Relaxed structures from a DFT study of a single Co adatom on Cu(100) with Ni in a quarter of its top layer

They can include metastable forms and reference structures, such as a clean host or a free molecule. Learned potentials proposed many of the starting structures, and made any amorphous part.

A clean slab (Cu76Ni4), relaxed in r2SCAN+rVV10 with the first 32 atoms held:
80
Lattice="10.0709 0 0 0 10.0709 0 0 0 22.6" pbc="T T F"
Cu 0 0 2
Cu 2.518 0 2
Cu 5.035 0 2
Cu 7.553 0 2
Cu 0 2.518 2
Cu 2.518 2.518 2
Cu 5.035 2.518 2
Cu 7.553 2.518 2
Cu 0 5.035 2
Cu 2.518 5.035 2
Cu 5.035 5.035 2
Cu 7.553 5.035 2
Cu 0 7.553 2
Cu 2.518 7.553 2
Cu 5.035 7.553 2
Cu 7.553 7.553 2
Cu 1.259 1.259 3.78
Cu 3.776 1.259 3.78
Cu 6.294 1.259 3.78
Cu 8.812 1.259 3.78
Cu 1.259 3.776 3.78
Cu 3.776 3.776 3.78
Cu 6.294 3.776 3.78
Cu 8.812 3.776 3.78
Cu 1.259 6.294 3.78
Cu 3.776 6.294 3.78
Cu 6.294 6.294 3.78
Cu 8.812 6.294 3.78
Cu 1.259 8.812 3.78
Cu 3.776 8.812 3.78
Cu 6.294 8.812 3.78
Cu 8.812 8.812 3.78
Cu 0 0 5.563
Cu 2.518 0 5.561
Cu 5.035 0 5.563
Cu 7.553 0 5.561
Cu 0 2.518 5.561
Cu 2.518 2.518 5.566
Cu 5.035 2.518 5.561
Cu 7.553 2.518 5.566
Cu 0 5.035 5.563
Cu 2.518 5.035 5.561
Cu 5.035 5.035 5.563
Cu 7.553 5.035 5.561
Cu 0 7.553 5.561
Cu 2.518 7.553 5.566
Cu 5.035 7.553 5.561
Cu 7.553 7.553 5.566
Cu 1.259 1.259 7.352
Cu 3.776 1.259 7.352
Cu 6.295 1.259 7.352
Cu 8.812 1.259 7.352
Cu 1.259 3.776 7.352
Cu 3.776 3.776 7.352
Cu 6.295 3.776 7.352
Cu 8.812 3.776 7.352
Cu 1.259 6.295 7.352
Cu 3.776 6.295 7.352
Cu 6.295 6.295 7.352
Cu 8.812 6.295 7.352
Cu 1.259 8.812 7.352
Cu 3.776 8.812 7.352
Cu 6.295 8.812 7.352
Cu 8.812 8.812 7.352
Ni 0 0 9.006
Ni 5.035 0 9.006
Ni 0 5.035 9.006
Ni 5.035 5.035 9.006
Cu 2.518 0 9.083
Cu 7.553 0 9.083
Cu 0 2.518 9.083
Cu 2.518 2.518 9.086
Cu 5.035 2.518 9.083
Cu 7.553 2.518 9.086
Cu 2.518 5.035 9.083
Cu 7.553 5.035 9.083
Cu 0 7.553 9.083
Cu 2.518 7.553 9.086
Cu 5.035 7.553 9.083
Cu 7.553 7.553 9.086

A clean slab (Cu76Ni4), relaxed in PBEsol with the first 32 atoms held:
80
Lattice="10.08 0 0 0 10.08 0 0 0 22.6203" pbc="T T F"
Cu 0 0 2.002
Cu 2.52 0 2.002
Cu 5.04 0 2.002
Cu 7.56 0 2.002
Cu 0 2.52 2.002
Cu 2.52 2.52 2.002
Cu 5.04 2.52 2.002
Cu 7.56 2.52 2.002
Cu 0 5.04 2.002
Cu 2.52 5.04 2.002
Cu 5.04 5.04 2.002
Cu 7.56 5.04 2.002
Cu 0 7.56 2.002
Cu 2.52 7.56 2.002
Cu 5.04 7.56 2.002
Cu 7.56 7.56 2.002
Cu 1.26 1.26 3.784
Cu 3.78 1.26 3.784
Cu 6.3 1.26 3.784
Cu 8.82 1.26 3.784
Cu 1.26 3.78 3.784
Cu 3.78 3.78 3.784
Cu 6.3 3.78 3.784
Cu 8.82 3.78 3.784
Cu 1.26 6.3 3.784
Cu 3.78 6.3 3.784
Cu 6.3 6.3 3.784
Cu 8.82 6.3 3.784
Cu 1.26 8.82 3.784
Cu 3.78 8.82 3.784
Cu 6.3 8.82 3.784
Cu 8.82 8.82 3.784
Cu 0 0 5.566
Cu 2.52 0 5.564
Cu 5.04 0 5.566
Cu 7.56 0 5.564
Cu 0 2.52 5.564
Cu 2.52 2.52 5.569
Cu 5.04 2.52 5.564
Cu 7.56 2.52 5.569
Cu 0 5.04 5.566
Cu 2.52 5.04 5.564
Cu 5.04 5.04 5.566
Cu 7.56 5.04 5.564
Cu 0 7.56 5.564
Cu 2.52 7.56 5.569
Cu 5.04 7.56 5.564
Cu 7.56 7.56 5.569
Cu 1.26 1.26 7.355
Cu 3.78 1.26 7.355
Cu 6.3 1.26 7.355
Cu 8.82 1.26 7.355
Cu 1.26 3.78 7.355
Cu 3.78 3.78 7.355
Cu 6.3 3.78 7.355
Cu 8.82 3.78 7.355
Cu 1.26 6.3 7.355
Cu 3.78 6.3 7.355
Cu 6.3 6.3 7.355
Cu 8.82 6.3 7.355
Cu 1.26 8.82 7.355
Cu 3.78 8.82 7.355
Cu 6.3 8.82 7.355
Cu 8.82 8.82 7.355
Ni 0 0 9.007
Ni 5.04 0 9.007
Ni 0 5.04 9.007
Ni 5.04 5.04 9.007
Cu 2.52 0 9.084
Cu 7.56 0 9.084
Cu 0 2.52 9.084
Cu 2.52 2.52 9.086
Cu 5.04 2.52 9.084
Cu 7.56 2.52 9.086
Cu 2.52 5.04 9.084
Cu 7.56 5.04 9.084
Cu 0 7.56 9.084
Cu 2.52 7.56 9.086
Cu 5.04 7.56 9.084
Cu 7.56 7.56 9.086

A clean slab (Cu76Ni4), relaxed in RPBE with the first 32 atoms held:
80
Lattice="10.3891 0 0 0 10.3891 0 0 0 23.3142" pbc="T T F"
Cu 0 0 2.063
Cu 2.597 0 2.063
Cu 5.194 0 2.063
Cu 7.792 0 2.063
Cu 0 2.597 2.063
Cu 2.597 2.597 2.063
Cu 5.194 2.597 2.063
Cu 7.792 2.597 2.063
Cu 0 5.194 2.063
Cu 2.597 5.194 2.063
Cu 5.194 5.194 2.063
Cu 7.792 5.194 2.063
Cu 0 7.792 2.063
Cu 2.597 7.792 2.063
Cu 5.194 7.792 2.063
Cu 7.792 7.792 2.063
Cu 1.299 1.299 3.9
Cu 3.896 1.299 3.9
Cu 6.493 1.299 3.9
Cu 9.09 1.299 3.9
Cu 1.299 3.896 3.9
Cu 3.896 3.896 3.9
Cu 6.493 3.896 3.9
Cu 9.09 3.896 3.9
Cu 1.299 6.493 3.9
Cu 3.896 6.493 3.9
Cu 6.493 6.493 3.9
Cu 9.09 6.493 3.9
Cu 1.299 9.09 3.9
Cu 3.896 9.09 3.9
Cu 6.493 9.09 3.9
Cu 9.09 9.09 3.9
Cu 0 0 5.736
Cu 2.597 0 5.734
Cu 5.194 0 5.736
Cu 7.792 0 5.734
Cu 0 2.597 5.734
Cu 2.597 2.597 5.741
Cu 5.194 2.597 5.734
Cu 7.792 2.597 5.741
Cu 0 5.194 5.736
Cu 2.597 5.194 5.734
Cu 5.194 5.194 5.736
Cu 7.792 5.194 5.734
Cu 0 7.792 5.734
Cu 2.597 7.792 5.741
Cu 5.194 7.792 5.734
Cu 7.792 7.792 5.741
Cu 1.298 1.298 7.581
Cu 3.896 1.298 7.581
Cu 6.493 1.298 7.581
Cu 9.091 1.298 7.581
Cu 1.298 3.896 7.581
Cu 3.896 3.896 7.581
Cu 6.493 3.896 7.581
Cu 9.091 3.896 7.581
Cu 1.298 6.493 7.581
Cu 3.896 6.493 7.581
Cu 6.493 6.493 7.581
Cu 9.091 6.493 7.581
Cu 1.298 9.091 7.581
Cu 3.896 9.091 7.581
Cu 6.493 9.091 7.581
Cu 9.091 9.091 7.581
Ni 0 0 9.27
Ni 5.194 0 9.27
Ni 0 5.194 9.27
Ni 5.194 5.194 9.27
Cu 2.597 0 9.362
Cu 7.792 0 9.362
Cu 0 2.597 9.362
Cu 2.597 2.597 9.363
Cu 5.194 2.597 9.362
Cu 7.792 2.597 9.363
Cu 2.597 5.194 9.362
Cu 7.792 5.194 9.362
Cu 0 7.792 9.362
Cu 2.597 7.792 9.363
Cu 5.194 7.792 9.362
Cu 7.792 7.792 9.363
